Relaxed surfaces of W5Si3 (I4/mcm)

Miller indices refer to the conventional cell with roughly a = 9.6 Å, c = 4.9 Å. A slab's termination, or an adsorbate's site, needn't be the most stable one. Unless it was free, the lattice is the bulk crystal's, which may come from another functional.

A (110) slab (24 Si and 40 W atoms), relaxed in RPBE:
64
Lattice="7.3069 0 0 -3.4182 9.3926 0 0 0 28.4726" pbc="T T F"
Si 6.819 1.205 7.387
Si 5.955 3.508 7.391
Si 3.196 1.162 8.34
Si 1.587 5.895 8.337
W 1.054 3.06 8.496
W 3.643 3.937 8.528
W 2.004 8.749 8.531
W -0.473 7.797 8.625
W 0.965 0.319 9.386
W -0.749 5.106 9.356
W 3.807 6.696 9.427
W 5.433 1.989 9.458
W 3.665 0.018 10.831
W 2.816 2.349 10.803
Si 0.182 2.701 10.801
Si 4.536 4.39 10.797
W 1.906 4.698 10.798
W 1.064 7.029 10.817
Si -1.542 7.455 10.834
Si 2.86 8.956 10.838
W -0.757 5.048 12.146
W 0.968 0.355 12.164
W 5.485 1.995 12.203
W 3.762 6.688 12.158
Si 3.217 1.187 13.128
Si 1.511 5.862 13.116
W 1.063 3.053 13.196
W 3.664 3.992 13.183
W -0.63 7.742 13.212
W 1.97 8.689 13.233
Si -0.423 1.167 14.243
Si 6.021 3.529 14.229
Si 5.165 5.868 14.23
Si -2.986 8.221 14.243
W 0.209 5.4 15.24
W 1.934 0.704 15.289
W 4.535 1.644 15.277
Si 2.381 3.51 15.345
W 2.809 6.347 15.26
Si 0.669 8.227 15.356
W 0.113 2.701 16.269
W 4.63 4.341 16.308
W -1.582 7.401 16.314
W 2.937 9.041 16.327
W 1.932 4.678 17.641
Si -0.681 5.133 17.634
Si 3.722 6.634 17.639
Si 1.062 0.306 17.676
Si 5.416 1.995 17.672
W 2.781 2.347 17.67
W 1.115 7.06 17.656
W 0.274 9.391 17.674
W 0.164 2.707 19.015
W -1.628 7.393 19.045
W 4.633 4.377 19.087
W 2.929 8.983 19.117
W 2.652 6.292 19.847
W 1.954 0.759 19.944
W 0.175 5.34 19.942
W 4.543 1.636 19.977
Si 2.402 3.534 20.133
Si 0.593 8.194 20.136
Si -0.358 1.188 21.082
Si -1.221 3.491 21.086

A (110) slab with OH added as an adsorbate (1 H, 1 O, 24 Si and 40 W atoms), relaxed in RPBE with the first 34 atoms held:
66
Lattice="7.3069 0 0 -3.4182 9.3926 0 0 0 28.4726" pbc="T T F"
Si 6.819 1.205 6.137
Si 5.955 3.508 6.141
Si 3.196 1.162 7.09
Si 1.587 5.895 7.087
W 1.054 3.06 7.246
W 3.643 3.937 7.278
W 2.004 8.749 7.281
W -0.473 7.797 7.375
W 0.965 0.319 8.136
W -0.749 5.106 8.106
W 5.433 1.989 8.208
W 3.807 6.696 8.177
Si 4.536 4.39 9.547
W 1.906 4.698 9.548
W 3.665 0.018 9.581
W 2.816 2.349 9.553
Si 0.182 2.701 9.551
W 1.064 7.029 9.567
Si -1.542 7.455 9.584
Si 2.86 8.956 9.588
W 0.968 0.355 10.914
W -0.757 5.048 10.896
W 3.762 6.688 10.908
W 5.485 1.995 10.953
Si 3.217 1.187 11.878
W 1.063 3.053 11.946
W 3.664 3.992 11.933
Si 1.511 5.862 11.866
W -0.63 7.742 11.962
W 1.97 8.689 11.983
Si -0.423 1.167 12.993
Si 6.021 3.529 12.979
Si 5.165 5.868 12.98
Si -2.986 8.221 12.993
W 1.938 0.69 14.029
W 4.538 1.644 14.022
W 0.211 5.415 14.003
W 2.817 6.348 14.005
Si 2.372 3.51 14.088
Si 0.661 8.223 14.109
W 0.107 2.705 15.011
W 4.605 4.338 15.051
W -1.608 7.384 15.082
W 2.928 9.034 15.073
W 3.684 0.001 16.416
Si 1.05 0.32 16.415
Si 5.414 1.996 16.416
W 2.784 2.349 16.401
W 1.927 4.684 16.391
Si -0.705 5.094 16.38
Si 3.656 6.647 16.433
W 1.082 7.052 16.409
W 0.163 2.718 17.752
W -1.613 7.373 17.777
W 4.61 4.392 17.864
W 2.92 8.957 17.867
W 0.26 5.352 18.633
W 1.93 0.753 18.679
W 4.54 1.638 18.71
Si 2.401 3.483 18.853
W 2.811 6.311 18.861
Si 0.575 8.233 18.865
Si -0.372 1.203 19.82
Si -1.201 3.528 19.824
O 3.204 6.476 20.718
H 3.801 5.86 21.175

A (110) slab with OH added as an adsorbate (1 H, 1 O, 24 Si and 40 W atoms), relaxed in RPBE with the first 34 atoms held:
66
Lattice="7.3069 0 0 -3.4182 9.3926 0 0 0 28.4726" pbc="T T F"
Si 6.819 1.205 6.137
Si 5.955 3.508 6.141
Si 3.196 1.162 7.09
Si 1.587 5.895 7.087
W 1.054 3.06 7.246
W 3.643 3.937 7.278
W 2.004 8.749 7.281
W -0.473 7.797 7.375
W 0.965 0.319 8.136
W -0.749 5.106 8.106
W 5.433 1.989 8.208
W 3.807 6.696 8.177
Si 4.536 4.39 9.547
W 1.906 4.698 9.548
W 3.665 0.018 9.581
W 2.816 2.349 9.553
Si 0.182 2.701 9.551
W 1.064 7.029 9.567
Si -1.542 7.455 9.584
Si 2.86 8.956 9.588
W 0.968 0.355 10.914
W -0.757 5.048 10.896
W 3.762 6.688 10.908
W 5.485 1.995 10.953
Si 3.217 1.187 11.878
W 1.063 3.053 11.946
W 3.664 3.992 11.933
Si 1.511 5.862 11.866
W -0.63 7.742 11.962
W 1.97 8.689 11.983
Si -0.423 1.167 12.993
Si 6.021 3.529 12.979
Si 5.165 5.868 12.98
Si -2.986 8.221 12.993
W 1.932 0.701 14.016
W 4.533 1.65 14
W 0.212 5.406 13.998
W 2.81 6.337 14.003
Si 2.37 3.535 14.091
Si 0.68 8.196 14.103
W 0.11 2.702 15.026
W 4.631 4.339 15.059
W -1.582 7.395 15.07
W 2.935 9.032 15.083
W 3.684 0.005 16.367
Si 1.057 0.307 16.418
Si 5.418 1.981 16.397
W 2.779 2.347 16.373
W 1.947 4.696 16.414
Si -0.674 5.105 16.395
Si 3.707 6.666 16.393
W 1.107 7.054 16.442
W 0.142 2.754 17.781
W -1.606 7.332 17.824
W 4.611 4.416 17.864
W 2.944 8.937 17.91
W 1.887 0.747 18.684
W 4.568 1.654 18.687
W 2.672 6.262 18.691
Si 2.461 3.361 18.804
W 0.158 5.323 18.772
Si 0.521 8.426 18.79
Si -0.372 1.199 19.84
Si -1.26 3.48 19.872
O 1.504 5.902 20.405
H 1.214 6.689 20.901
